Relaxed structures: Pt6ZnSb

One point defect at a time was put into Pt6ZnSb: Zn vacancy; Pt vacancy. The perfect cell has 32 atoms. Its lattice was held, and the atoms relaxed.

Pt6ZnSb (Fm-3m), relaxed in PBEsol:
{"group": "Fm-3m", "cell": {"a": 7.9}, "sites": [["Pt", "24d", 0, 0.25, 0.25], ["Sb", "4b", 0, 0, 0.5], ["Zn", "4a", 0, 0, 0]]}

Pt6ZnSb (Fm-3m), relaxed in r2SCAN+rVV10:
{"group": "Fm-3m", "cell": {"a": 7.911}, "sites": [["Pt", "24d", 0, 0.25, 0.25], ["Sb", "4b", 0, 0, 0.5], ["Zn", "4a", 0, 0, 0]]}

A neutral Zn vacancy in Pt6ZnSb (Fm-3m), 32-atom cell, relaxed in r2SCAN:
{"group": "Pm-3m", "cell": {"a": 7.94}, "sites": [["Pt", "12i", 0, 0.2486, 0.2486], ["Pt", "12j", 0.2495, 0.2495, 0.5], ["Sb", "1b", 0.5, 0.5, 0.5], ["Sb", "3d", 0, 0, 0.5], ["Zn", "3c", 0, 0.5, 0.5]]}

A neutral Zn vacancy in Pt6ZnSb (Fm-3m), 32-atom cell, relaxed in PBEsol:
{"group": "Pm-3m", "cell": {"a": 7.9}, "sites": [["Pt", "12i", 0, 0.2484, 0.2484], ["Pt", "12j", 0.2495, 0.2495, 0.5], ["Sb", "1b", 0.5, 0.5, 0.5], ["Sb", "3d", 0, 0, 0.5], ["Zn", "3c", 0, 0.5, 0.5]]}

A neutral Zn vacancy in Pt6ZnSb (Fm-3m), 32-atom cell, relaxed in r2SCAN+rVV10:
{"group": "Pm-3m", "cell": {"a": 7.911}, "sites": [["Pt", "12i", 0, 0.2484, 0.2484], ["Pt", "12j", 0.2495, 0.2495, 0.5], ["Sb", "1b", 0.5, 0.5, 0.5], ["Sb", "3d", 0, 0, 0.5], ["Zn", "3c", 0, 0.5, 0.5]]}

A neutral Pt vacancy in Pt6ZnSb (Fm-3m), 32-atom cell, relaxed in r2SCAN:
{"group": "Cmmm", "cell": {"a": 11.229, "b": 11.229, "c": 7.94}, "sites": [["Pt", "2a", 0, 0, 0], ["Pt", "2c", 0, 0.5, 0.5], ["Pt", "2d", 0, 0, 0.5], ["Pt", "4e", 0.25, 0.25, 0], ["Pt", "4f", 0.25, 0.25, 0.5], ["Pt", "16r", 0.1229, 0.3764, 0.245], ["Pt", "16r", 0.1257, 0.125, 0.2483], ["Sb", "4g", 0.2341, 0.5, 0], ["Sb", "4j", 0, 0.2483, 0.5], ["Zn", "4h", 0.2488, 0.5, 0.5], ["Zn", "4i", 0, 0.2536, 0]]}

A neutral Pt vacancy in Pt6ZnSb (Fm-3m), 32-atom cell, relaxed in PBEsol:
{"group": "Cmmm", "cell": {"a": 11.172, "b": 11.172, "c": 7.9}, "sites": [["Pt", "2a", 0, 0, 0], ["Pt", "2c", 0, 0.5, 0.5], ["Pt", "2d", 0, 0, 0.5], ["Pt", "4e", 0.25, 0.25, 0], ["Pt", "4f", 0.25, 0.25, 0.5], ["Pt", "16r", 0.1231, 0.3761, 0.2463], ["Pt", "16r", 0.1257, 0.1248, 0.2477], ["Sb", "4g", 0.2337, 0.5, 0], ["Sb", "4j", 0, 0.2481, 0.5], ["Zn", "4h", 0.2492, 0.5, 0.5], ["Zn", "4i", 0, 0.2539, 0]]}

A neutral Pt vacancy in Pt6ZnSb (Fm-3m), 32-atom cell, relaxed in r2SCAN+rVV10:
{"group": "Cmmm", "cell": {"a": 11.188, "b": 11.188, "c": 7.911}, "sites": [["Pt", "2a", 0, 0, 0], ["Pt", "2c", 0, 0.5, 0.5], ["Pt", "2d", 0, 0, 0.5], ["Pt", "4e", 0.25, 0.25, 0], ["Pt", "4f", 0.25, 0.25, 0.5], ["Pt", "16r", 0.1228, 0.3763, 0.245], ["Pt", "16r", 0.1257, 0.125, 0.2483], ["Sb", "4g", 0.2342, 0.5, 0], ["Sb", "4j", 0, 0.2484, 0.5], ["Zn", "4h", 0.2488, 0.5, 0.5], ["Zn", "4i", 0, 0.2538, 0]]}
